Relaxed crystal structures

Ga7AlP8 (F-43m), relaxed in r2SCAN:
{"group": "F-43m", "cell": {"a": 10.907}, "sites": [["Ga", "4a", 0, 0, 0], ["Ga", "24g", 0.0001, 0.25, 0.25], ["Al", "4b", 0.5, 0.5, 0.5], ["P", "16e", 0.3751, 0.3751, 0.3751], ["P", "16e", 0.875, 0.875, 0.875]]}

CuGa2AsTe2 (I-4m2), relaxed in r2SCAN:
{"group": "I-4m2", "cell": {"a": 4.159, "c": 17.843}, "sites": [["Cu", "2a", 0, 0, 0], ["Ga", "4e", 0, 0, 0.3267], ["As", "2c", 0, 0.5, 0.25], ["Te", "4f", 0, 0.5, 0.582]]}

GaAlAs2 (P-4m2), relaxed in r2SCAN:
{"group": "P-4m2", "cell": {"a": 4.013, "c": 5.666}, "sites": [["Ga", "1a", 0, 0, 0], ["Al", "1c", 0.5, 0.5, 0.5], ["As", "2g", 0, 0.5, 0.251]]}

HgGa4Sb4Te (R3m), relaxed in r2SCAN:
{"group": "R3m", "cell": {"a": 4.377, "c": 54.308}, "sites": [["Hg", "3a", 0, 0, 0], ["Ga", "3a", 0, 0, 0.196], ["Ga", "3a", 0, 0, 0.3993], ["Ga", "3a", 0, 0, 0.5941], ["Ga", "3a", 0, 0, 0.7976], ["Sb", "3a", 0, 0, 0.0502], ["Sb", "3a", 0, 0, 0.2451], ["Sb", "3a", 0, 0, 0.4484], ["Sb", "3a", 0, 0, 0.8467], ["Te", "3a", 0, 0, 0.6426]]}

CuGa2SbTe2 (I-4m2), relaxed in r2SCAN:
{"group": "I-4m2", "cell": {"a": 4.291, "c": 18.16}, "sites": [["Cu", "2a", 0, 0, 0], ["Ga", "4e", 0, 0, 0.3345], ["Sb", "2c", 0, 0.5, 0.25], ["Te", "4f", 0, 0.5, 0.5774]]}
